Relaxed structures from a DFT study of the aqueous cleavage of the Ge-H bond of GeH(GeH3)2-H (a cluster model of germanium) by OH⁻; 6 further explicit waters

They can include metastable forms and fragments. Learned potentials proposed many of the starting structures.

The reactants' complex (3 Ge, 21 H and 7 O atoms, charge -1, singlet), relaxed in B3LYP-D4 in a continuum of water:
31
pbc="F F F"
Ge 2.16 -1.397 2.179
Ge 0.235 0.012 2.673
Ge 0.694 2.385 2.378
H -0.96 -0.403 1.786
O -0.392 1.965 -2.095
O 1.943 0.849 -1.216
O 1.218 -1.695 -2.129
O -1.067 -0.427 -3.342
O -0.726 -2.548 -0.364
O -2.317 1.48 -0.171
O -2.524 -0.882 -1.199
H 3.225 -1.237 3.285
H 2.808 -1.021 0.834
H 1.751 -2.884 2.118
H -0.191 -0.232 4.14
H 1.774 2.844 3.38
H -0.578 3.225 2.625
H 1.2 2.689 0.955
H -0.624 1.184 -2.655
H 1.929 0.84 -0.247
H 1.109 1.32 -1.478
H 1.53 -0.831 -1.775
H 0.585 -2.029 -1.448
H -0.248 -0.907 -3.096
H -1.694 -0.631 -2.574
H -0.521 -2.296 0.549
H -1.473 -1.912 -0.654
H -1.938 1.357 0.712
H -1.041 1.9 -1.352
H -3.415 -1.251 -1.282
H -2.451 0.531 -0.535

The products' complex (3 Ge, 21 H and 7 O atoms, charge -1, singlet), relaxed in B3LYP-D4 in a continuum of water:
31
pbc="F F F"
Ge 1.878 -0.891 -2.534
Ge 0.514 -1.814 -0.72
Ge -1.446 -3.001 -1.577
H 0.905 -1.906 3.49
O -0.057 -0.48 0.316
O -2.344 -0.637 1.514
O 1.611 1.144 1.349
O 1.862 2.719 -0.859
O -0.797 1.63 -1.109
O -0.24 2.702 2.752
O -2.44 2.118 1.079
H 2.542 -2.007 -3.373
H 3.008 0.013 -1.987
H 1.024 -0.033 -3.493
H 1.387 -2.787 0.126
H -1.061 -4.168 -2.514
H -2.299 -3.584 -0.427
H -2.348 -2.035 -2.379
H 0.644 -1.545 2.873
H -2.935 -1.145 0.94
H -1.443 -0.639 1.033
H 2.336 0.67 1.781
H 0.981 0.426 0.955
H 2.353 2.209 -1.521
H 1.889 2.155 -0.045
H 0.036 2.143 -1.127
H -0.533 0.792 -0.615
H 0.457 2.159 2.319
H -1.042 2.534 2.207
H -1.899 2.096 0.253
H -2.542 1.161 1.291

An intermediate (3 Ge, 21 H and 7 O atoms, charge -1, singlet), relaxed in B3LYP-D4 in a continuum of water:
31
pbc="F F F"
Ge 3.414 -0.297 -2.056
Ge 1.692 1.347 -1.54
Ge 2.224 2.842 0.316
H -1.386 1.605 0.266
O -1.023 0.426 2.41
O -1.064 -3.078 0.375
O 0.878 -1.236 1.181
O 0.261 0.322 -1.01
O -2.886 -1.606 1.936
O -1.616 -1.491 -1.885
O -3.357 0.059 -0.32
H 3.811 -1.057 -0.776
H 2.896 -1.314 -3.094
H 4.665 0.4 -2.627
H 1.239 2.128 -2.799
H 3.614 3.478 0.108
H 2.244 2.037 1.63
H 1.185 3.974 0.445
H -0.967 1.073 3.129
H -1.285 -2.636 -0.478
H -0.31 -2.537 0.711
H 0.765 -0.725 0.342
H 0.33 -0.714 1.806
H -1.169 0.967 1.562
H -0.425 0.881 -0.498
H -2.273 -0.904 2.252
H -2.299 -2.215 1.43
H -0.843 -0.899 -1.723
H -2.345 -0.998 -1.44
H -3.347 -0.539 0.461
H -2.623 0.706 -0.113
